Relaxed structures: P4/mmm TiAl(110) on Pnnm RuSb2(010)

6 cells of TiAl(110) on 5 of RuSb2(010), with [2-2-1] along [10-2]; the film is strained by +1.3% and −2.6% in the plane and +0.8% along its normal. The learned potential PET-MAD placed the film on the substrate, for up to three pairs of terminations. DFT then relaxed up to 6 Å on each side of the interface, with the rest of the substrate held and the rest of the film rigid, and the same atoms of each slab alone.

The strained slab of P4/mmm TiAl(110) alone (36 Al and 36 Ti atoms), relaxed in r2SCAN+rVV10:
72
Lattice="-6.4025 5.9599 0 -9.6037 -5.9599 0 0 0 23.04" pbc="T T F"
Al -10.024 -3.111 6.557
Ti -7.624 -1.621 6.579
Ti -11.359 -0.628 6.579
Al -5.222 -0.131 6.557
Ti -15.093 0.366 6.579
Al -8.958 0.862 6.557
Ti -2.822 1.359 6.579
Al -12.692 1.855 6.557
Ti -6.557 2.353 6.579
Ti -10.292 3.346 6.579
Al -4.155 3.842 6.557
Al -7.89 4.835 6.557
Al -8.156 -3.608 8.5
Al -11.891 -2.615 8.5
Al -3.354 -0.628 8.5
Al -7.089 0.365 8.5
Al -10.824 1.359 8.5
Al -6.022 4.339 8.5
Ti -5.755 -2.118 8.553
Ti -9.49 -1.124 8.553
Ti -13.225 -0.132 8.553
Ti -0.953 0.862 8.553
Ti -4.688 1.855 8.553
Ti -8.423 2.849 8.553
Al -10.023 -3.111 10.523
Ti -7.621 -1.621 10.539
Ti -11.356 -0.628 10.539
Al -5.221 -0.131 10.523
Ti -15.091 0.365 10.539
Al -8.956 0.862 10.523
Ti -2.819 1.359 10.539
Al -12.69 1.855 10.523
Ti -6.555 2.352 10.539
Ti -10.289 3.345 10.539
Al -4.154 3.842 10.523
Al -7.888 4.835 10.523
Al -8.155 -3.608 12.506
Al -11.89 -2.615 12.506
Ti -5.753 -2.118 12.503
Ti -9.488 -1.124 12.503
Al -3.353 -0.628 12.506
Ti -13.223 -0.131 12.503
Al -7.088 0.365 12.506
Ti -0.951 0.862 12.503
Al -10.823 1.358 12.506
Ti -4.686 1.856 12.503
Ti -8.421 2.849 12.503
Al -6.021 4.338 12.506
Al -10.022 -3.112 14.517
Ti -7.619 -1.623 14.492
Ti -11.354 -0.63 14.492
Al -5.22 -0.132 14.517
Ti -15.089 0.363 14.492
Al -8.954 0.861 14.517
Ti -2.818 1.357 14.492
Al -12.689 1.855 14.517
Ti -6.552 2.35 14.492
Ti -10.287 3.343 14.492
Al -4.153 3.841 14.517
Al -7.887 4.835 14.517
Al -8.156 -3.609 16.465
Al -11.891 -2.616 16.465
Ti -5.755 -2.118 16.472
Ti -9.49 -1.124 16.472
Al -3.355 -0.629 16.465
Ti -13.225 -0.131 16.472
Al -7.089 0.364 16.465
Ti -0.953 0.862 16.472
Al -10.824 1.357 16.465
Ti -4.688 1.856 16.472
Ti -8.423 2.849 16.472
Al -6.022 4.337 16.465
